Relaxed crystal structures

USi2 (I41/amd), relaxed in r2SCAN:
{"group": "I4_1/amd", "origin": 2, "cell": {"a": 3.976, "c": 14.128}, "sites": [["U", "4a", 0, 0.75, 0.125], ["Si", "8e", 0, 0.25, 0.2927]]}

USi (Pnma), relaxed in r2SCAN:
{"group": "Pnma", "cell": {"a": 8.095, "b": 3.845, "c": 5.668}, "sites": [["U", "4c", 0.1885, 0.25, 0.1134], ["Si", "4c", 0.0312, 0.25, 0.6257]]}

U3Si2C (P4/mbm), relaxed in r2SCAN:
{"group": "P4/mbm", "cell": {"a": 7.369, "c": 4.387}, "sites": [["U", "2a", 0, 0, 0], ["U", "4h", 0.1795, 0.6795, 0.5], ["Si", "4g", 0.386, 0.886, 0], ["C", "2b", 0, 0, 0.5]]}

U2Si (C2/m), relaxed in r2SCAN:
{"group": "C2/m", "cell": {"a": 10.53, "b": 3.767, "c": 8.315, "beta": 134.73}, "sites": [["U", "4i", 0.4375, 0, 0.1663], ["U", "4i", 0.1, 0, 0.4652], ["Si", "4i", 0.1603, 0, 0.1729]]}

U2Si (C2/m), relaxed in PBE:
{"group": "C2/m", "cell": {"a": 10.485, "b": 3.775, "c": 8.367, "beta": 135.26}, "sites": [["U", "4i", 0.4372, 0, 0.1622], ["U", "4i", 0.1009, 0, 0.464], ["Si", "4i", 0.1621, 0, 0.1751]]}

U2Si (I4/mcm), relaxed in r2SCAN:
{"group": "I4/mcm", "cell": {"a": 6.69, "c": 5.608}, "sites": [["U", "8h", 0.1348, 0.6348, 0], ["Si", "4a", 0, 0, 0.25]]}

U2Si (P6/mmm), relaxed in r2SCAN:
{"group": "P6/mmm", "cell": {"a": 4.648, "c": 2.846}, "sites": [["U", "2d", "1/3", "2/3", 0.5], ["Si", "1a", 0, 0, 0]]}

U2Si (Cmcm), relaxed in r2SCAN:
{"group": "Cmcm", "cell": {"a": 3.774, "b": 15.334, "c": 4.122}, "sites": [["U", "4c", 0, 0.7583, 0.25], ["U", "4c", 0, 0.4481, 0.25], ["Si", "4c", 0, 0.1058, 0.25]]}
